Relaxed structures from a DFT study of C on Si's site near the interface of nitrided SiO2 on 4H-SiC(11-20)

They can include metastable forms and reference structures, such as a clean host or a free molecule. Learned potentials proposed many of the starting structures, and made any amorphous part.

A periodic cell (C69H4N12O60Si106, charge -2), relaxed in r2SCAN:
251
Lattice="10.6618 0 0 0 10.0772 0 0.2082 1.0451 27.3764" pbc="T T T"
Si 2.634 0.171 0.63
C 2.72 2.132 0.577
Si 0.947 2.886 0.672
Si 9.952 5.388 0.712
Si 6.185 7.815 0.734
C 6.301 9.689 0.709
Si 8.014 0.398 0.752
Si 6.265 2.854 0.799
Si 4.579 5.29 0.802
Si 0.94 7.836 0.84
N 7.854 2.151 0.91
N 0.878 4.648 0.875
N 6.207 4.608 0.9
N 4.606 7.043 0.914
N 10.01 7.137 0.91
N 1.007 9.602 0.871
C 8.929 4.665 2.13
C 3.618 9.66 2.136
Si 0.078 0.234 2.206
Si 5.375 0.263 2.219
C 0.042 2.128 2.153
Si 3.583 2.751 2.228
Si 8.911 2.775 2.195
C 3.579 4.644 2.235
Si 1.815 5.274 2.249
Si 7.159 5.286 2.213
C 7.199 7.171 2.152
Si 8.978 7.795 2.21
C 8.967 9.697 2.163
C 5.346 2.147 2.251
C 1.865 7.152 2.295
Si 3.637 7.752 2.252
Si 2.725 0.222 3.734
C 2.695 2.122 3.737
Si 6.273 7.798 3.744
C 6.291 9.692 3.728
Si 8.076 0.233 3.753
C 8.065 2.137 3.753
Si 0.922 2.751 3.762
Si 6.276 2.771 3.776
C 0.936 4.654 3.782
C 6.28 4.661 3.763
Si 4.489 5.293 3.787
Si 9.82 5.284 3.753
C 4.502 7.186 3.786
C 9.817 7.18 3.765
C 0.943 9.682 3.758
Si 0.942 7.796 3.866
C 7.146 7.177 5.25
C 3.646 9.711 5.249
Si 5.405 0.247 5.276
C 0.062 2.088 5.299
C 5.387 2.144 5.292
Si 8.951 2.741 5.297
Si 3.598 2.762 5.295
C 8.938 4.617 5.265
C 3.59 4.659 5.302
Si 1.802 5.333 5.349
Si 7.176 5.289 5.295
Si 8.942 7.764 5.334
C 8.945 9.667 5.28
Si 0.078 10.243 5.332
C 1.822 7.258 5.448
Si 3.594 7.836 5.365
C 2.728 2.117 6.822
C 8.052 2.12 6.828
Si 0.956 2.748 6.818
Si 6.284 2.764 6.824
C 0.917 4.632 6.825
C 6.284 4.645 6.827
Si 4.509 5.288 6.827
Si 9.8 5.319 6.817
C 9.64 7.091 6.822
C 4.54 7.166 6.829
Si 6.292 7.788 6.814
C 1.697 8.069 6.824
C 1.022 9.53 6.829
C 6.286 9.686 6.814
Si 2.742 10.246 6.816
Si 8.067 10.301 6.819
C 1.82 7.26 8.198
C 0.065 2.086 8.338
Si 3.602 2.769 8.347
Si 1.807 5.338 8.298
Si 3.59 7.839 8.29
Si 8.939 7.761 8.307
Si 0.077 10.242 8.324
Si 5.399 10.328 8.347
C 5.387 2.146 8.354
Si 8.95 2.737 8.358
C 8.939 4.612 8.366
C 3.593 4.665 8.353
Si 7.176 5.287 8.354
C 7.141 7.174 8.375
C 3.644 9.715 8.377
C 8.944 9.665 8.358
Si 0.944 7.794 9.786
C 2.714 2.139 9.906
C 8.044 2.121 9.906
Si 0.937 2.75 9.867
Si 6.271 2.765 9.879
C 0.941 4.651 9.866
C 6.267 4.65 9.893
Si 4.493 5.298 9.874
Si 9.824 5.274 9.872
C 4.495 7.186 9.889
C 9.829 7.165 9.874
Si 6.262 7.798 9.875
C 0.954 9.678 9.908
C 6.284 9.689 9.883
Si 2.731 10.318 9.889
Si 8.063 10.303 9.881
C 5.382 2.147 11.418
C 10.706 2.128 11.422
Si 8.921 2.743 11.439
Si 3.594 2.768 11.433
C 8.921 4.636 11.436
C 3.617 4.658 11.424
Si 1.83 5.268 11.387
Si 7.149 5.287 11.415
C 1.841 7.172 11.351
C 7.174 7.182 11.412
Si 3.622 7.798 11.408
Si 8.964 7.793 11.393
C 8.945 9.685 11.435
Si 5.398 10.321 11.395
Si 10.719 10.303 11.44
C 3.609 9.696 11.45
Si 9.842 5.28 12.93
C 9.886 7.166 12.942
Si 0.992 7.783 12.914
C 6.294 9.691 12.946
C 2.664 2.141 13.028
C 8.018 2.122 13.033
Si 0.89 2.719 12.981
Si 6.249 2.769 12.964
C 0.928 4.622 12.954
C 6.263 4.659 13.008
Si 4.478 5.29 12.973
C 4.551 7.171 13.002
Si 6.318 7.794 12.955
Si 2.705 10.333 12.982
Si 8.073 10.293 12.988
C 0.952 9.672 13.059
N 2.008 7.102 14.198
N 10.578 2.001 14.312
N 5.222 2.142 14.255
N 3.49 4.625 14.304
N 7.321 7.137 14.272
N 9.01 9.576 14.343
Si 5.343 10.454 14.35
Si 3.637 2.872 14.444
Si 1.878 5.368 14.374
Si 7.24 5.379 14.441
Si 3.581 7.819 14.445
Si 8.94 7.812 14.411
Si 8.993 2.76 14.515
C 8.998 4.665 14.534
C 3.647 9.684 14.47
Si 10.6 10.323 14.533
H 3.136 10.039 15.374
O 6.334 10.118 15.581
O 0.923 5.159 15.713
O 9.642 7.11 15.739
H 8.424 2.273 15.794
O 6.465 4.93 15.801
Si 9.981 5.5 15.887
O 4.146 7.322 15.901
O 3.137 2.522 15.988
O 0.439 9.905 16.076
O 4.146 4.683 17.128
Si 5.731 5.05 17.208
Si 6.38 10.011 17.154
Si 3.327 3.319 17.395
O 9.552 5.061 17.398
Si 4.619 7.593 17.411
O 5.123 9.115 17.627
O 7.757 9.329 17.593
Si 0.524 9.974 17.7
O 6.407 1.401 17.788
O 5.824 6.565 17.756
O 0.387 1.441 18.139
O 1.9 3.573 18.091
O 6.395 4 18.242
O 1.944 9.434 18.271
O 4.211 2.501 18.499
O 3.42 7.334 18.469
O 10.071 9.15 18.566
Si 5.818 2.566 18.704
Si 0.941 2.661 19.02
Si 9.876 5.028 18.973
Si 8.518 9.286 19.006
O 0.438 6.044 19.318
Si 2.739 8.509 19.339
O 10.318 3.544 19.445
O 7.885 8.031 19.804
O 8.619 5.5 19.896
O 8.26 10.595 19.942
O 3.932 9.319 20.068
O 6.294 2.337 20.219
O 1.793 2.159 20.298
O 1.785 7.907 20.507
Si 0.658 6.785 20.745
Si 8.43 6.866 20.769
Si 7.199 1.215 20.957
O 9.898 7.405 21.23
Si 4.555 9.785 21.479
O 6.141 10.153 21.45
O 3.75 1.055 21.837
Si 2.342 1.831 21.77
O 1.029 5.711 21.905
O 7.461 6.625 22.029
O 8.045 1.977 22.113
O 1.193 0.942 22.494
O 4.3 8.594 22.54
O 2.634 3.163 22.646
O 9.674 4.122 22.646
O 6.994 4.229 22.94
Si 8.316 3.284 23.045
Si 10.833 5.16 23.175
Si 6.838 5.808 23.302
O 5.299 6.319 23.553
Si 4.933 7.896 23.855
O 10.167 6.376 23.973
O 6.39 8.539 24.054
Si 1.015 10.831 24.097
Si 2.308 3.392 24.221
O 1.192 4.545 24.252
O 10.116 10.736 24.423
O 8.572 2.793 24.569
O 1.879 9.571 24.574
O 7.693 5.991 24.67
O 1.636 2.057 24.83
O 8.874 8.269 25.048
O 7.549 10.532 24.998
O 3.594 3.751 25.104
Si 9.098 6.671 25.137
O 3.994 8.233 25.136
Si 8.882 1.339 25.206
Si 7.418 8.945 25.212
Si 2.845 9.173 25.82
Si 4.038 3.996 26.649
O 9.55 6.133 26.584
O 6.88 8.408 26.621
O 3.39 10.508 26.617
O 9.16 1.313 26.782
O 5.594 3.478 26.833
H 0.418 3.627 26.804
O 4.109 5.625 26.853
O 1.913 8.361 26.857
H 5.969 11.087 27.199

A periodic cell (C69H4N12O60Si106, charge -2), relaxed in r2SCAN:
251
Lattice="10.6618 0 0 0 10.0772 0 0.2082 1.0451 27.3764" pbc="T T T"
Si 2.656 0.147 0.617
C 2.746 2.109 0.568
Si 0.966 2.856 0.654
Si 9.978 5.366 0.695
Si 6.229 7.792 0.73
C 6.328 9.666 0.71
Si 8.037 0.379 0.751
Si 6.29 2.831 0.8
N 0.9 4.618 0.842
Si 4.614 5.266 0.794
Si 0.958 7.821 0.754
N 1.024 9.59 0.838
N 7.877 2.13 0.912
N 6.239 4.584 0.901
N 4.656 7.017 0.892
N 10.03 7.117 0.886
C 0.06 2.096 2.136
C 8.959 4.646 2.124
C 7.25 7.149 2.149
C 3.644 9.634 2.128
Si 0.102 0.208 2.187
Si 5.398 0.238 2.217
Si 3.604 2.726 2.222
Si 8.938 2.758 2.19
C 3.607 4.621 2.226
Si 1.839 5.257 2.213
Si 7.193 5.264 2.211
C 1.904 7.133 2.157
Si 3.677 7.721 2.216
Si 9.019 7.775 2.196
C 8.987 9.679 2.163
C 5.37 2.124 2.253
Si 2.732 0.185 3.724
C 2.711 2.088 3.728
Si 0.934 2.719 3.739
C 0.948 4.6 3.74
Si 9.856 5.27 3.74
C 9.871 7.167 3.749
Si 6.357 7.779 3.747
C 0.959 9.652 3.737
C 6.318 9.674 3.735
Si 8.099 0.231 3.752
C 8.089 2.139 3.76
Si 6.293 2.752 3.779
C 6.314 4.644 3.766
Si 4.516 5.264 3.782
C 4.596 7.16 3.753
Si 1.022 7.745 3.771
C 1.968 7.075 5.114
Si 5.397 0.214 5.277
C 0.071 2.08 5.294
C 5.393 2.111 5.291
Si 3.606 2.72 5.287
Si 8.969 2.751 5.306
C 3.629 4.596 5.297
C 8.972 4.654 5.29
Si 1.861 5.302 5.26
Si 7.197 5.276 5.303
C 7.244 7.168 5.303
Si 3.607 7.751 5.263
Si 9.048 7.792 5.327
C 3.628 9.656 5.261
C 8.963 9.675 5.291
Si 0.097 10.234 5.321
C 2.697 2.084 6.819
C 8.05 2.138 6.83
Si 0.937 2.745 6.827
Si 6.274 2.76 6.822
C 0.958 4.63 6.799
C 6.283 4.647 6.829
Si 4.498 5.276 6.817
Si 9.896 5.338 6.824
C 4.517 7.167 6.813
Si 6.293 7.791 6.819
C 6.279 9.681 6.815
Si 2.679 10.237 6.806
Si 8.055 10.318 6.828
C 9.979 7.26 6.895
C 0.912 9.532 6.894
C 0.574 8.073 7.479
Si 3.58 2.76 8.348
C 8.946 4.667 8.35
Si 1.795 5.34 8.302
C 1.717 7.257 8.262
Si 3.541 7.801 8.299
Si 5.37 10.318 8.337
C 5.366 2.142 8.351
C 10.702 2.121 8.366
Si 8.944 2.771 8.362
C 3.581 4.662 8.35
Si 7.171 5.301 8.353
C 7.176 7.187 8.357
Si 8.999 7.837 8.37
C 3.596 9.685 8.357
C 8.904 9.714 8.38
Si 10.704 10.25 8.382
Si 0.888 7.845 9.815
C 2.697 2.146 9.908
C 8.024 2.155 9.912
Si 0.914 2.77 9.882
Si 6.249 2.777 9.879
C 0.927 4.667 9.877
C 6.255 4.664 9.891
Si 4.472 5.293 9.873
Si 9.81 5.292 9.895
C 4.453 7.186 9.873
C 9.802 7.17 9.927
Si 6.251 7.806 9.859
C 6.252 9.697 9.883
Si 2.7 10.325 9.899
Si 8.028 10.336 9.895
C 0.935 9.718 9.96
C 5.362 2.159 11.421
C 10.682 2.151 11.442
Si 3.572 2.78 11.438
C 8.9 4.65 11.448
C 3.597 4.67 11.427
Si 1.809 5.298 11.4
Si 7.128 5.3 11.422
C 1.811 7.197 11.398
C 7.139 7.195 11.413
Si 3.586 7.809 11.418
Si 8.933 7.811 11.422
C 8.916 9.707 11.449
Si 5.374 10.331 11.402
Si 8.899 2.762 11.454
C 3.591 9.707 11.454
Si 10.698 10.33 11.471
Si 9.822 5.298 12.943
Si 0.972 7.8 12.948
C 7.995 2.137 13.044
C 2.642 2.156 13.033
Si 0.868 2.74 12.997
Si 6.228 2.783 12.968
C 0.909 4.643 12.967
C 6.241 4.673 13.012
Si 4.455 5.303 12.977
C 4.525 7.184 13.004
C 9.86 7.185 12.966
Si 6.289 7.809 12.961
C 6.27 9.705 12.954
Si 2.682 10.347 12.989
Si 8.048 10.31 13.004
C 0.927 9.691 13.085
N 1.985 7.123 14.242
N 10.556 2.021 14.329
N 5.202 2.157 14.258
N 3.469 4.64 14.31
N 7.294 7.153 14.278
Si 3.618 2.887 14.448
Si 1.857 5.387 14.391
Si 7.219 5.393 14.446
Si 8.912 7.829 14.431
N 8.985 9.594 14.361
Si 5.322 10.47 14.357
Si 8.969 2.777 14.527
C 8.975 4.68 14.541
Si 3.563 7.832 14.457
C 3.628 9.698 14.477
Si 10.578 10.343 14.551
H 3.114 10.052 15.38
O 6.319 10.14 15.585
O 0.897 5.168 15.724
H 8.396 2.292 15.806
O 6.451 4.938 15.805
O 9.609 7.121 15.759
Si 9.956 5.511 15.898
O 4.16 7.333 15.898
O 3.126 2.533 15.991
O 0.422 9.92 16.088
O 4.141 4.695 17.134
Si 5.726 5.059 17.216
Si 6.377 10.021 17.157
Si 3.323 3.329 17.397
O 9.53 5.059 17.405
Si 4.62 7.603 17.412
O 5.122 9.124 17.631
O 7.754 9.332 17.588
Si 0.518 9.985 17.709
O 6.409 1.408 17.798
O 5.822 6.574 17.765
O 1.894 3.589 18.083
O 0.382 1.45 18.152
O 6.391 4.009 18.248
O 1.942 9.447 18.271
O 4.209 2.509 18.498
O 3.414 7.343 18.461
O 10.068 9.155 18.571
Si 5.816 2.574 18.711
Si 0.945 2.675 19.02
Si 9.872 5.035 18.976
Si 8.513 9.287 19.003
O 0.432 6.061 19.305
Si 2.739 8.519 19.335
O 10.325 3.556 19.455
O 7.883 8.032 19.804
O 8.621 5.502 19.907
O 8.252 10.599 19.933
O 3.936 9.325 20.06
O 6.292 2.346 20.226
O 1.827 2.182 20.28
O 1.786 7.917 20.502
Si 0.66 6.794 20.735
Si 8.435 6.872 20.772
Si 7.199 1.218 20.956
O 9.903 7.414 21.227
Si 4.558 9.776 21.477
O 6.14 10.16 21.45
Si 2.353 1.847 21.757
O 3.735 1.03 21.853
O 1.037 5.71 21.883
O 7.474 6.626 22.036
O 8.062 1.967 22.107
O 1.161 1.002 22.464
O 4.327 8.566 22.519
O 2.672 3.174 22.633
O 9.712 4.097 22.643
O 7.03 4.218 22.936
Si 8.349 3.269 23.041
Si 0.199 5.153 23.162
Si 6.858 5.793 23.302
O 5.318 6.297 23.548
Si 4.955 7.875 23.841
O 10.177 6.359 23.956
O 6.409 8.522 24.051
Si 1.036 10.854 24.066
Si 2.342 3.402 24.208
O 1.243 4.57 24.235
O 10.153 10.706 24.439
O 1.97 9.618 24.47
O 8.609 2.772 24.562
O 7.707 5.977 24.672
O 1.641 2.079 24.812
O 8.901 8.252 25.028
O 7.578 10.515 24.985
O 3.631 3.734 25.097
Si 9.117 6.655 25.128
O 4.013 8.214 25.115
Si 8.911 1.318 25.204
Si 7.447 8.928 25.201
Si 2.86 9.178 25.756
Si 4.067 3.974 26.645
O 9.566 6.11 26.573
O 6.933 8.393 26.619
O 3.41 10.481 26.602
O 1.848 8.376 26.717
O 9.178 1.293 26.781
O 5.622 3.455 26.834
H 0.441 3.585 26.787
O 4.143 5.603 26.847
H 5.993 11.059 27.2

A periodic cell (C69H4N12O60Si106, charge -1, net moment 1 μB), relaxed in r2SCAN:
251
Lattice="10.6618 0 0 0 10.0772 0 0.2082 1.0451 27.3764" pbc="T T T"
Si 2.635 0.174 0.621
C 2.722 2.134 0.575
Si 8.018 0.401 0.743
Si 0.949 2.889 0.664
Si 9.952 5.39 0.703
Si 6.19 7.817 0.727
C 6.304 9.691 0.708
Si 6.266 2.856 0.792
Si 4.581 5.29 0.794
Si 0.941 7.839 0.832
N 7.854 2.153 0.912
N 6.208 4.609 0.901
N 0.878 4.651 0.876
N 4.612 7.043 0.918
N 10.012 7.139 0.914
N 1.009 9.604 0.872
C 8.931 4.669 2.131
C 3.62 9.662 2.139
Si 0.077 0.24 2.197
Si 5.378 0.266 2.212
C 0.044 2.133 2.153
C 5.347 2.149 2.25
Si 3.584 2.75 2.218
Si 8.911 2.779 2.191
C 3.579 4.644 2.232
Si 1.816 5.276 2.243
Si 7.161 5.287 2.209
C 7.201 7.173 2.156
Si 3.637 7.755 2.236
Si 8.981 7.798 2.205
C 8.967 9.7 2.164
C 1.867 7.155 2.296
Si 2.724 0.222 3.728
Si 8.077 0.239 3.749
C 2.696 2.123 3.737
Si 9.818 5.285 3.749
Si 6.285 7.8 3.741
C 6.29 9.694 3.731
C 8.064 2.141 3.755
Si 0.922 2.752 3.756
Si 6.275 2.771 3.771
C 0.937 4.66 3.784
C 6.279 4.662 3.763
Si 4.489 5.282 3.778
C 4.503 7.18 3.777
C 9.821 7.183 3.768
C 0.944 9.687 3.754
Si 0.941 7.804 3.852
Si 5.407 0.248 5.277
C 0.061 2.091 5.299
C 5.382 2.145 5.292
Si 8.946 2.745 5.296
Si 3.598 2.766 5.286
C 8.938 4.624 5.268
C 3.59 4.663 5.302
Si 1.803 5.326 5.346
Si 7.173 5.288 5.293
C 7.151 7.178 5.257
Si 3.624 7.818 5.319
Si 8.944 7.77 5.33
C 3.638 9.7 5.265
C 8.949 9.672 5.283
Si 0.078 10.249 5.319
C 1.814 7.274 5.472
C 2.718 2.131 6.822
C 8.048 2.126 6.829
Si 0.942 2.755 6.818
Si 6.278 2.767 6.824
C 0.916 4.636 6.825
C 6.279 4.651 6.827
Si 4.506 5.29 6.827
Si 9.8 5.316 6.817
C 9.685 7.11 6.822
C 4.523 7.181 6.83
Si 6.292 7.794 6.814
C 1.377 7.956 6.825
C 1.031 9.503 6.828
C 6.286 9.689 6.813
Si 2.745 10.304 6.815
Si 8.067 10.307 6.819
C 1.813 7.275 8.176
C 0.064 2.088 8.338
Si 1.808 5.33 8.301
Si 3.62 7.82 8.338
Si 8.943 7.767 8.313
Si 0.078 10.247 8.338
Si 5.401 10.328 8.346
C 5.382 2.147 8.353
Si 8.945 2.74 8.36
Si 3.603 2.773 8.356
C 8.938 4.618 8.363
C 3.593 4.669 8.353
Si 7.173 5.286 8.356
C 7.146 7.175 8.367
C 3.634 9.703 8.361
C 8.949 9.669 8.354
Si 0.943 7.802 9.8
C 2.716 2.139 9.905
C 8.044 2.124 9.905
Si 0.937 2.752 9.872
Si 6.271 2.765 9.883
C 0.943 4.656 9.864
C 6.268 4.651 9.893
Si 4.494 5.288 9.883
Si 9.822 5.275 9.877
C 4.496 7.181 9.896
C 9.833 7.167 9.871
Si 6.274 7.801 9.877
C 0.954 9.682 9.912
C 6.283 9.69 9.879
Si 2.73 10.318 9.894
Si 8.065 10.308 9.884
C 5.383 2.148 11.418
C 10.707 2.132 11.422
Si 8.921 2.746 11.444
Si 3.595 2.767 11.442
C 8.922 4.639 11.435
C 3.617 4.658 11.425
Si 1.831 5.268 11.394
Si 7.15 5.287 11.422
C 1.843 7.173 11.35
C 7.175 7.183 11.409
Si 3.623 7.8 11.424
Si 8.966 7.796 11.399
C 3.613 9.698 11.447
C 8.945 9.688 11.434
Si 5.402 10.324 11.401
Si 10.72 10.308 11.45
Si 9.843 5.282 12.937
C 9.887 7.168 12.94
Si 0.992 7.786 12.921
C 6.296 9.692 12.946
C 2.666 2.144 13.029
C 8.021 2.125 13.032
Si 0.891 2.721 12.987
Si 6.251 2.771 12.969
C 0.93 4.625 12.954
C 6.265 4.661 13.009
Si 4.48 5.29 12.98
C 4.552 7.172 13.001
Si 6.32 7.796 12.96
Si 2.707 10.336 12.988
Si 8.075 10.296 12.994
C 0.953 9.675 13.059
N 2.011 7.104 14.194
N 10.579 2.002 14.311
N 5.224 2.143 14.254
N 3.491 4.626 14.302
N 7.324 7.138 14.269
N 9.013 9.578 14.341
Si 1.879 5.37 14.38
Si 7.242 5.379 14.449
Si 8.941 7.815 14.416
Si 5.347 10.456 14.357
Si 8.995 2.763 14.521
Si 3.64 2.874 14.454
C 8.999 4.667 14.535
Si 3.583 7.821 14.453
C 3.65 9.686 14.47
Si 10.603 10.325 14.543
H 3.139 10.04 15.375
O 6.342 10.117 15.58
O 0.924 5.161 15.711
O 9.646 7.112 15.736
H 8.422 2.272 15.796
O 6.463 4.929 15.8
Si 9.983 5.502 15.895
O 4.151 7.317 15.898
O 3.138 2.522 15.989
O 0.444 9.902 16.075
O 4.147 4.68 17.124
Si 5.731 5.048 17.213
Si 6.382 10.01 17.157
Si 3.327 3.318 17.403
O 9.549 5.061 17.399
Si 4.62 7.591 17.413
O 5.12 9.115 17.617
O 7.758 9.327 17.593
Si 0.527 9.971 17.704
O 6.404 1.402 17.782
O 5.826 6.564 17.754
O 0.387 1.44 18.13
O 1.897 3.572 18.088
O 6.398 3.998 18.242
O 1.947 9.433 18.271
O 4.212 2.5 18.503
O 3.416 7.33 18.462
O 10.072 9.146 18.562
Si 5.82 2.564 18.709
Si 0.937 2.658 19.017
Si 9.872 5.024 18.977
Si 8.52 9.283 19.008
O 0.436 6.039 19.318
Si 2.74 8.504 19.34
O 10.312 3.538 19.441
O 7.886 8.028 19.804
O 8.615 5.496 19.898
O 8.264 10.593 19.941
O 3.94 9.306 20.065
O 6.298 2.333 20.22
O 1.789 2.154 20.294
O 1.785 7.903 20.505
Si 0.658 6.781 20.745
Si 8.43 6.863 20.77
Si 7.202 1.209 20.959
O 9.898 7.399 21.232
O 6.145 10.146 21.45
Si 4.559 9.781 21.475
O 3.754 1.052 21.825
Si 2.345 1.826 21.761
O 1.032 5.706 21.905
O 7.461 6.624 22.032
O 8.046 1.97 22.117
O 1.199 0.935 22.492
O 4.298 8.597 22.545
O 2.636 3.158 22.64
O 9.673 4.119 22.645
O 6.994 4.225 22.942
Si 8.316 3.281 23.042
Si 10.835 5.154 23.171
Si 6.837 5.804 23.3
O 5.3 6.317 23.557
Si 4.935 7.894 23.853
O 10.173 6.37 23.975
O 6.391 8.538 24.057
Si 1.018 10.828 24.092
Si 2.309 3.386 24.212
O 1.191 4.536 24.252
O 10.12 10.734 24.424
O 8.572 2.793 24.57
O 1.875 9.565 24.58
O 7.692 5.989 24.671
O 1.645 2.049 24.83
O 7.552 10.53 25.012
O 3.594 3.748 25.1
Si 9.099 6.667 25.13
O 4.001 8.231 25.141
O 8.88 8.266 25.052
Si 8.886 1.339 25.202
Si 7.423 8.941 25.209
Si 2.849 9.169 25.814
Si 4.04 3.996 26.637
O 9.548 6.133 26.586
O 6.888 8.403 26.624
O 3.394 10.504 26.622
O 9.167 1.318 26.782
O 5.595 3.479 26.833
H 0.414 3.629 26.802
O 4.109 5.625 26.853
O 1.923 8.359 26.864
H 5.973 11.087 27.196
